Relaxed point defects in Ti5VC4 (C2/m)

Each is one defect in a periodic cell, named by the atoms that it adds and removes. Nearby atoms may have rearranged, and its site needn't be the most stable one. Unless it was free, the lattice is the bulk crystal's, which may come from another functional.

Be in place of one C atom (BeC39Ti50V10), relaxed in r2SCAN:
100
Lattice="5.0463 -7.6339 5.8473 5.0463 7.6339 5.8473 -13.1047 0 0.0022" pbc="T T T"
Ti -13.055 0 0.015
Ti -9.239 0 0.979
Be -7.015 0 1.436
C -0.375 -1.525 1.474
C -0.375 1.525 1.474
Ti 1.628 -1.535 2.08
Ti -4.81 0 2.056
Ti 1.628 1.535 2.08
C -2.815 -3.05 2.353
C -9.378 -1.527 2.418
C -2.78 0 2.386
C -9.378 1.527 2.418
C -2.815 3.05 2.353
V -0.744 -3.061 2.926
V -0.744 0 2.926
V -0.744 3.061 2.926
V -7.332 -1.602 3.008
V -7.332 1.602 3.008
C 1.313 -3.06 3.481
C -5.233 -1.524 3.455
C 1.318 0 3.502
C -5.233 1.524 3.455
C 1.313 3.06 3.481
Ti -3.139 -4.566 3.768
Ti -9.692 -3.063 3.812
Ti -3.12 -1.536 3.788
Ti -9.673 0 3.8
Ti -3.12 1.536 3.788
Ti -9.692 3.063 3.812
Ti -3.139 4.566 3.768
C -1.113 -4.557 4.359
C -7.655 -3.052 4.391
C -1.107 -1.527 4.381
C -7.658 0 4.391
C -1.107 1.527 4.381
C -7.655 3.052 4.391
C -1.113 4.557 4.359
Ti -5.664 -6.082 4.794
Ti 0.896 -4.578 4.811
Ti -5.625 -3.055 4.809
Ti 0.893 -1.532 4.821
Ti -5.642 0 4.782
Ti 0.893 1.532 4.821
Ti -5.625 3.055 4.809
Ti 0.896 4.578 4.811
Ti -5.664 6.082 4.794
Ti -1.513 -6.015 5.764
Ti -1.523 -3.039 5.846
Ti -1.523 3.039 5.846
Ti -1.513 6.015 5.764
Ti -8.037 -4.578 5.855
Ti 5.065 -1.519 5.871
Ti -1.515 0 5.852
Ti 5.065 1.519 5.871
Ti -8.037 4.578 5.855
Ti 2.682 -6.108 6.878
Ti -3.93 -4.616 6.896
Ti 2.658 -3.048 6.878
Ti -3.918 -1.529 6.891
Ti 2.647 0 6.892
Ti -3.918 1.529 6.891
Ti 2.658 3.048 6.878
Ti -3.93 4.616 6.896
Ti 2.682 6.108 6.878
C -1.913 -4.579 7.306
C 4.662 -3.05 7.321
C -1.909 -1.529 7.317
C 4.655 0 7.323
C -1.909 1.529 7.317
C 4.662 3.05 7.321
C -1.913 4.579 7.306
Ti 0.119 -4.6 7.886
Ti 6.679 -3.051 7.911
Ti 0.119 -1.523 7.899
Ti 6.678 0 7.922
Ti 0.119 1.523 7.899
Ti 6.679 3.051 7.911
Ti 0.119 4.6 7.886
C -4.325 -3.058 8.23
C 2.223 -1.523 8.222
C -4.326 0 8.236
C 2.223 1.523 8.222
C -4.325 3.058 8.23
V -2.257 -3.068 8.75
V -2.257 3.068 8.75
V 4.294 -1.523 8.763
V -2.262 0 8.778
V 4.294 1.523 8.763
C -0.19 -3.064 9.29
C 6.362 -1.522 9.333
C -0.194 0 9.319
C 6.362 1.522 9.333
C -0.19 3.064 9.29
Ti -4.633 -1.528 9.65
Ti -4.633 1.528 9.65
Ti 1.908 0 9.656
C -2.617 -1.526 10.229
C 3.923 0 10.228
C -2.617 1.526 10.229
Ti 5.91 0 10.681
